Relaxed structures from a DFT study of the reaction Co* + BCl3(g) → [1 B in Co's place, with 1 Cl adsorbed]* + CoCl2(g) at a top Co atom (originally bonded to 5 O) on bare CoO(100)

They can include metastable forms and reference structures, such as a clean host or a free molecule. Learned potentials proposed many of the starting structures, and made any amorphous part.

A slab (BClCo63O64, net moment 3 μB), relaxed in r2SCAN+rVV10 with the first 32 atoms held:
129
Lattice="11.9444 0 0 2.9861 11.9028 0 0 0 25" pbc="T T F"
Co 1.493 1.45 6.023
Co 4.479 1.45 6.024
Co 7.465 1.45 6.023
Co 10.451 1.45 6.024
O 2.986 2.96 6
O 5.972 2.96 6
O 8.958 2.96 6
O 11.944 2.96 6
Co 1.493 4.425 6.023
Co 4.479 4.425 6.024
Co 7.465 4.425 6.024
Co 10.452 4.425 6.024
O 2.986 5.935 6
O 5.972 5.935 6
O 8.958 5.935 6
O 11.944 5.935 6
Co 4.479 7.401 6.023
Co 7.465 7.401 6.024
Co 10.451 7.401 6.024
Co 13.438 7.401 6.024
O 2.986 8.911 6
O 5.972 8.911 6
O 8.958 8.911 6
O 11.944 8.911 6
Co 4.479 10.377 6.023
Co 7.465 10.377 6.024
Co 10.451 10.377 6.023
Co 13.438 10.377 6.024
O 2.986 11.887 6
O 5.972 11.887 6
O 8.958 11.887 6
O 11.944 11.887 6
Co 2.981 0.022 8.106
Co 5.966 0.025 8.101
Co 8.955 0.024 8.095
Co 11.942 0.02 8.101
O 1.479 1.511 8.118
O 4.464 1.522 8.119
O 7.456 1.517 8.11
O 10.439 1.514 8.114
Co 2.964 2.994 8.103
Co 5.974 2.993 8.082
Co 8.952 3.003 8.107
Co 11.942 3.003 8.103
O 4.449 4.499 8.09
O 7.469 4.483 8.113
O 10.463 4.488 8.121
Co 2.995 5.992 8.089
Co 5.97 5.975 8.073
Co 8.956 5.972 8.094
Co 11.955 5.973 8.117
O 4.463 7.472 8.12
O 7.454 7.483 8.107
O 10.461 7.456 8.112
Co 11.953 8.942 8.101
Co 2.986 8.958 8.106
Co 5.974 8.961 8.118
Co 8.965 8.956 8.095
O 4.486 10.431 8.134
O 7.459 10.448 8.121
O 10.454 10.449 8.099
O 13.443 10.433 8.117
O 1.525 4.523 8.155
O 13.481 7.433 8.177
O 5.905 5.964 10.112
O 2.975 0.022 10.213
O 5.967 0.049 10.203
O 8.941 0.047 10.196
O 11.934 -0.001 10.196
Co 1.472 1.493 10.231
Co 4.461 1.517 10.229
Co 7.457 1.53 10.223
Co 10.424 1.512 10.224
O 2.961 3.009 10.199
O 5.96 2.999 10.191
O 8.912 3.032 10.217
O 11.912 2.964 10.188
Co 4.498 4.423 10.159
Co 7.394 4.541 10.244
Co 10.416 4.494 10.233
O 8.936 5.975 10.176
O 11.943 5.98 10.227
Co 4.53 7.494 10.22
Co 7.467 7.473 10.19
Co 10.461 7.479 10.223
O 3.011 8.885 10.22
O 8.984 8.988 10.177
O 11.938 8.98 10.171
Co 7.473 10.445 10.242
Co 13.429 10.441 10.221
Co 10.452 10.466 10.21
Co 1.415 4.455 10.317
Co 13.434 7.46 10.312
O 5.993 8.968 10.289
Co 4.477 10.42 10.258
O 2.975 5.874 10.642
B 3.757 5.815 11.836
O 4.354 6.979 12.231
O 7.661 7.577 12.189
Co 11.923 0.044 12.307
Co 3.009 0.107 12.295
Co 8.932 0.123 12.314
Co 5.957 0.159 12.312
O 1.484 1.433 12.326
O 10.398 1.549 12.323
O 7.434 1.606 12.33
O 4.466 1.653 12.309
Co 11.741 3.023 12.323
Co 2.743 3.056 12.319
Co 5.888 3.118 12.301
Co 8.828 3.114 12.307
O 10.277 4.521 12.324
O 4.143 4.573 12.311
Co 9.03 6.084 12.255
Co 12.083 6.066 12.339
O 10.496 7.509 12.295
O 13.313 7.681 12.335
Co 2.874 8.954 12.293
Co 9.042 9.056 12.3
Co 11.91 9.078 12.312
O 4.427 10.339 12.322
O 10.45 10.535 12.327
O 13.42 10.55 12.301
O 7.498 10.586 12.335
O 1.192 4.362 12.389
O 7.242 4.608 12.36
Co 6.054 9.143 12.5
Co 6.252 6.337 12.785
Cl 5.959 7.953 14.523

A slab (BClCo63O64, net moment 3 μB), relaxed in r2SCAN+rVV10 with the first 32 atoms held:
129
Lattice="11.9444 0 0 2.9861 11.9028 0 0 0 25" pbc="T T F"
Co 1.493 1.45 6.023
Co 4.479 1.45 6.024
Co 7.465 1.45 6.023
Co 10.451 1.45 6.024
O 2.986 2.96 6
O 5.972 2.96 6
O 8.958 2.96 6
O 11.944 2.96 6
Co 1.493 4.425 6.023
Co 4.479 4.425 6.024
Co 7.465 4.425 6.024
Co 10.452 4.425 6.024
O 2.986 5.935 6
O 5.972 5.935 6
O 8.958 5.935 6
O 11.944 5.935 6
Co 4.479 7.401 6.023
Co 7.465 7.401 6.024
Co 10.451 7.401 6.024
Co 13.438 7.401 6.024
O 2.986 8.911 6
O 5.972 8.911 6
O 8.958 8.911 6
O 11.944 8.911 6
Co 4.479 10.377 6.023
Co 7.465 10.377 6.024
Co 10.451 10.377 6.023
Co 13.438 10.377 6.024
O 2.986 11.887 6
O 5.972 11.887 6
O 8.958 11.887 6
O 11.944 11.887 6
Co 2.975 0.018 8.104
Co 5.969 0.022 8.095
Co 8.948 0.027 8.09
Co 11.948 0.027 8.092
O 1.498 1.526 8.113
O 4.463 1.511 8.123
O 7.456 1.511 8.097
O 10.451 1.515 8.103
Co 2.984 3.009 8.12
Co 5.958 2.997 8.097
Co 8.959 2.995 8.095
Co 11.955 3.005 8.102
O 7.464 4.487 8.113
O 10.466 4.497 8.123
Co 2.989 5.995 8.087
Co 5.972 5.957 8.096
Co 8.966 5.973 8.102
Co 11.957 5.969 8.112
O 4.474 7.448 8.104
O 7.464 7.459 8.122
O 10.474 7.464 8.133
O 13.438 7.461 8.123
Co 8.962 8.94 8.105
Co 2.986 8.967 8.081
Co 5.978 8.956 8.083
Co 11.941 8.954 8.119
O 4.483 10.436 8.114
O 7.47 10.434 8.111
O 10.453 10.422 8.124
O 13.42 10.438 8.115
O 1.53 4.536 8.165
O 4.446 4.521 8.155
O 2.988 8.9 10.141
O 5.952 0.008 10.191
O 8.923 0.043 10.178
O 11.948 0.025 10.169
Co 1.496 1.509 10.23
Co 4.451 1.496 10.235
Co 7.456 1.505 10.205
Co 10.438 1.508 10.206
O 2.98 3.016 10.223
O 5.988 2.96 10.171
O 8.954 3 10.185
O 11.936 2.987 10.175
Co 7.481 4.475 10.217
Co 10.46 4.486 10.229
O 5.961 5.968 10.197
O 8.978 5.989 10.194
O 12.022 6.002 10.25
Co 7.464 7.442 10.239
Co 4.528 7.494 10.17
Co 13.432 7.51 10.218
O 5.968 8.944 10.183
O 8.955 8.934 10.216
Co 7.453 10.444 10.205
Co 10.445 10.445 10.233
Co 13.429 10.436 10.195
O 5.93 11.885 10.205
Co 4.525 4.44 10.326
Co 1.485 4.466 10.332
Co 10.472 7.466 10.257
O 11.951 8.965 10.315
Co 4.42 10.397 10.259
O 3.067 5.956 10.626
B 3.128 6.71 11.835
O 13.398 10.687 12.185
Co 2.956 0.032 12.297
Co 5.928 0.065 12.299
Co 8.919 0.123 12.299
Co 11.93 0.11 12.264
O 1.496 1.44 12.32
O 4.439 1.454 12.306
O 7.469 1.541 12.327
O 10.419 1.607 12.305
Co 6.024 2.934 12.306
Co 11.898 2.987 12.315
Co 2.993 3.098 12.347
Co 8.971 3.087 12.302
O 7.537 4.55 12.291
O 10.434 4.559 12.29
Co 5.94 5.851 12.321
Co 12.046 5.922 12.325
Co 8.975 6.042 12.313
O 4.352 7.15 12.294
O 1.942 7.266 12.255
O 7.389 7.511 12.333
O 10.497 7.461 12.341
Co 5.973 9.007 12.255
Co 8.884 8.991 12.285
O 7.417 10.46 12.312
O 10.359 10.495 12.319
O 1.363 4.326 12.376
O 4.643 4.272 12.37
O 4.378 10.268 12.351
Co 11.751 9.055 12.494
Co 2.638 9.211 12.733
Cl 12.966 8.934 14.491

A slab (BClCo63O64, net moment 3 μB), relaxed in r2SCAN+rVV10 with the first 32 atoms held:
129
Lattice="11.9444 0 0 2.9861 11.9028 0 0 0 25" pbc="T T F"
Co 1.493 1.45 6.023
Co 4.479 1.45 6.024
Co 7.465 1.45 6.023
Co 10.451 1.45 6.024
O 2.986 2.96 6
O 5.972 2.96 6
O 8.958 2.96 6
O 11.944 2.96 6
Co 1.493 4.425 6.023
Co 4.479 4.425 6.024
Co 7.465 4.425 6.024
Co 10.452 4.425 6.024
O 2.986 5.935 6
O 5.972 5.935 6
O 8.958 5.935 6
O 11.944 5.935 6
Co 4.479 7.401 6.023
Co 7.465 7.401 6.024
Co 10.451 7.401 6.024
Co 13.438 7.401 6.024
O 2.986 8.911 6
O 5.972 8.911 6
O 8.958 8.911 6
O 11.944 8.911 6
Co 4.479 10.377 6.023
Co 7.465 10.377 6.024
Co 10.451 10.377 6.023
Co 13.438 10.377 6.024
O 2.986 11.887 6
O 5.972 11.887 6
O 8.958 11.887 6
O 11.944 11.887 6
Co 2.975 0.027 8.1
Co 5.975 0.026 8.086
Co 8.953 0.023 8.097
Co 11.943 0.031 8.104
O 1.493 1.526 8.128
O 4.459 1.529 8.117
O 7.47 1.507 8.105
O 10.452 1.516 8.114
Co 2.972 3.003 8.135
Co 5.979 2.991 8.092
Co 8.962 2.994 8.105
Co 11.952 3.005 8.115
O 4.451 4.522 8.125
O 7.469 4.484 8.114
O 10.463 4.488 8.128
Co 2.978 5.993 8.1
Co 5.981 5.97 8.092
Co 8.955 5.962 8.105
Co 11.954 5.966 8.126
O 10.453 7.447 8.123
O 4.464 7.464 8.092
O 7.463 7.465 8.105
Co 8.96 8.942 8.096
Co 11.938 8.94 8.099
Co 2.965 8.97 8.087
Co 5.98 8.966 8.075
O 4.471 10.437 8.114
O 7.466 10.448 8.104
O 10.444 10.431 8.101
O 13.424 10.446 8.113
O 1.531 4.515 8.178
O 13.464 7.442 8.164
Co 4.481 7.558 10.12
O 2.972 0.009 10.192
O 5.994 0.007 10.17
O 8.951 0.034 10.201
O 11.944 0.023 10.206
Co 4.489 1.518 10.207
Co 7.46 1.515 10.233
Co 10.449 1.507 10.23
O 5.989 2.987 10.165
O 8.953 2.996 10.21
O 11.936 2.971 10.206
Co 4.506 4.388 10.182
Co 7.422 4.453 10.247
Co 10.433 4.485 10.246
O 5.933 6.01 10.174
O 8.895 5.953 10.216
O 11.927 5.969 10.235
Co 10.429 7.446 10.242
Co 7.447 7.462 10.214
O 8.929 8.931 10.198
O 2.971 8.959 10.179
O 5.975 8.968 10.171
O 11.898 8.972 10.177
Co 10.439 10.44 10.206
Co 4.462 10.453 10.234
Co 7.477 10.459 10.197
Co 13.418 10.456 10.221
Co 1.507 1.521 10.267
O 2.988 3.04 10.301
Co 13.372 7.505 10.31
Co 1.456 4.46 10.365
O 2.913 6.055 10.576
B 3.708 6.105 11.746
O 4.517 1.44 12.199
O 4.301 4.943 12.152
O 4.212 7.316 12.196
Co 6.041 9.043 12.229
Co 5.984 0.037 12.281
Co 0.024 0.052 12.314
Co 3.006 0.055 12.294
Co 8.979 0.085 12.321
O 7.499 1.509 12.341
O 10.448 1.554 12.341
Co 11.862 2.999 12.34
Co 8.945 3.05 12.313
O 10.364 4.544 12.325
Co 6.136 5.942 12.318
Co 8.983 6.023 12.287
O 7.383 7.497 12.344
O 10.371 7.492 12.317
Co 2.835 8.961 12.291
Co 8.968 8.991 12.296
Co 11.861 9.049 12.322
O 4.481 10.327 12.316
O 7.496 10.457 12.308
O 10.446 10.479 12.314
O 13.445 10.544 12.316
O 1.523 1.449 12.354
O 1.314 4.355 12.411
O 7.351 4.396 12.352
Co 12.079 6.004 12.361
O 13.233 7.663 12.353
Co 2.939 3.093 12.542
Co 5.988 2.828 12.659
Cl 4.493 3.188 14.446
